Relaxed structures: Ta2W3

A uniaxial stress strained Ta2W3 along [0001]. Positive strain is tensile. Indices refer to the conventional cell of the ordered crystal (R-3m). On the cubic axes of the simpler crystal in which Ta and W aren't told apart, [0001] is of the type <111>. The atoms and the rest of the lattice relaxed, so that the only stress is the imposed one.

Ta2W3 (R-3m), relaxed in AM05 (VASP):
{"group": "R-3m", "cell": {"a": 4.502, "c": 13.789}, "sites": [["Ta", "6c", 0, 0, 0.2016], ["W", "3a", 0, 0, 0], ["W", "6c", 0, 0, 0.4006]]}

Ta2W3 (R-3m), relaxed in r2SCAN-L (VASP):
{"group": "R-3m", "cell": {"a": 4.561, "c": 13.96}, "sites": [["Ta", "6c", 0, 0, 0.2017], ["W", "3a", 0, 0, 0], ["W", "6c", 0, 0, 0.4009]]}

Ta2W3 (R-3m), relaxed in vdW-DF-cx (SIESTA):
{"group": "R-3m", "cell": {"a": 4.537, "c": 13.879}, "sites": [["Ta", "6c", 0, 0, 0.2014], ["W", "3a", 0, 0, 0], ["W", "6c", 0, 0, 0.4007]]}

Ta2W3 (R-3m), -1.5% uniaxial strain along [0001], relaxed in r2SCAN (VASP):
{"group": "R-3m", "cell": {"a": 4.573, "c": 13.716}, "sites": [["Ta", "6c", 0, 0, 0.2015], ["W", "3a", 0, 0, 0], ["W", "6c", 0, 0, 0.4011]]}

Ta2W3 (R-3m), -1.5% uniaxial strain along [0001], relaxed in PBEsol (Quantum ESPRESSO):
{"group": "R-3m", "cell": {"a": 4.539, "c": 13.619}, "sites": [["Ta", "6c", 0, 0, 0.2013], ["W", "3a", 0, 0, 0], ["W", "6c", 0, 0, 0.4009]]}

Ta2W3 (R-3m), -1.5% uniaxial strain along [0001], relaxed in r2SCAN-L (VASP):
{"group": "R-3m", "cell": {"a": 4.586, "c": 13.752}, "sites": [["Ta", "6c", 0, 0, 0.2015], ["W", "3a", 0, 0, 0], ["W", "6c", 0, 0, 0.4011]]}

Ta2W3 (R-3m), -1.5% uniaxial strain along [0001], relaxed in vdW-DF-cx (SIESTA):
{"group": "R-3m", "cell": {"a": 4.561, "c": 13.671}, "sites": [["Ta", "6c", 0, 0, 0.2013], ["W", "3a", 0, 0, 0], ["W", "6c", 0, 0, 0.4009]]}

Ta2W3 (R-3m), -3% uniaxial strain along [0001], relaxed in r2SCAN (VASP):
{"group": "R-3m", "cell": {"a": 4.596, "c": 13.507}, "sites": [["Ta", "6c", 0, 0, 0.2013], ["W", "3a", 0, 0, 0], ["W", "6c", 0, 0, 0.4012]]}

Ta2W3 (R-3m), -3% uniaxial strain along [0001], relaxed in PBEsol (Quantum ESPRESSO):
{"group": "R-3m", "cell": {"a": 4.562, "c": 13.411}, "sites": [["Ta", "6c", 0, 0, 0.2012], ["W", "3a", 0, 0, 0], ["W", "6c", 0, 0, 0.401]]}

Ta2W3 (R-3m), -3% uniaxial strain along [0001], relaxed in r2SCAN-L (VASP):
{"group": "R-3m", "cell": {"a": 4.609, "c": 13.542}, "sites": [["Ta", "6c", 0, 0, 0.2013], ["W", "3a", 0, 0, 0], ["W", "6c", 0, 0, 0.4012]]}

Ta2W3 (R-3m), -3% uniaxial strain along [0001], relaxed in vdW-DF-cx (SIESTA):
{"group": "R-3m", "cell": {"a": 4.584, "c": 13.462}, "sites": [["Ta", "6c", 0, 0, 0.2012], ["W", "3a", 0, 0, 0], ["W", "6c", 0, 0, 0.401]]}

Ta2W3 (R-3m), -4.5% uniaxial strain along [0001], relaxed in r2SCAN (VASP):
{"group": "R-3m", "cell": {"a": 4.618, "c": 13.298}, "sites": [["Ta", "6c", 0, 0, 0.2012], ["W", "3a", 0, 0, 0], ["W", "6c", 0, 0, 0.4013]]}

Ta2W3 (R-3m), -4.5% uniaxial strain along [0001], relaxed in PBEsol (Quantum ESPRESSO):
{"group": "R-3m", "cell": {"a": 4.584, "c": 13.204}, "sites": [["Ta", "6c", 0, 0, 0.2011], ["W", "3a", 0, 0, 0], ["W", "6c", 0, 0, 0.401]]}

Ta2W3 (R-3m), -4.5% uniaxial strain along [0001], relaxed in AM05 (VASP):
{"group": "R-3m", "cell": {"a": 4.571, "c": 13.17}, "sites": [["Ta", "6c", 0, 0, 0.2012], ["W", "3a", 0, 0, 0], ["W", "6c", 0, 0, 0.4012]]}

Ta2W3 (R-3m), -4.5% uniaxial strain along [0001], relaxed in r2SCAN-L (VASP):
{"group": "R-3m", "cell": {"a": 4.631, "c": 13.333}, "sites": [["Ta", "6c", 0, 0, 0.2012], ["W", "3a", 0, 0, 0], ["W", "6c", 0, 0, 0.4013]]}

Ta2W3 (R-3m), -4.5% uniaxial strain along [0001], relaxed in vdW-DF-cx (SIESTA):
{"group": "R-3m", "cell": {"a": 4.606, "c": 13.254}, "sites": [["Ta", "6c", 0, 0, 0.2011], ["W", "3a", 0, 0, 0], ["W", "6c", 0, 0, 0.4011]]}

Ta2W3 (R-3m), -4.5% uniaxial strain along [0001], other dimensions held, relaxed in r2SCAN (VASP):
{"group": "R-3m", "cell": {"a": 4.547, "c": 13.298}, "sites": [["Ta", "6c", 0, 0, 0.2012], ["W", "3a", 0, 0, 0], ["W", "6c", 0, 0, 0.4011]]}

Ta2W3 (R-3m), -4.5% uniaxial strain along [0001], other dimensions held, relaxed in PBEsol (Quantum ESPRESSO):
{"group": "R-3m", "cell": {"a": 4.516, "c": 13.204}, "sites": [["Ta", "6c", 0, 0, 0.2011], ["W", "3a", 0, 0, 0], ["W", "6c", 0, 0, 0.4008]]}

Ta2W3 (R-3m), -4.5% uniaxial strain along [0001], other dimensions held, relaxed in r2SCAN-L (VASP):
{"group": "R-3m", "cell": {"a": 4.561, "c": 13.333}, "sites": [["Ta", "6c", 0, 0, 0.2012], ["W", "3a", 0, 0, 0], ["W", "6c", 0, 0, 0.4011]]}

Ta2W3 (R-3m), -4.5% uniaxial strain along [0001], other dimensions held, relaxed in vdW-DF-cx (SIESTA):
{"group": "R-3m", "cell": {"a": 4.537, "c": 13.254}, "sites": [["Ta", "6c", 0, 0, 0.2011], ["W", "3a", 0, 0, 0], ["W", "6c", 0, 0, 0.4009]]}
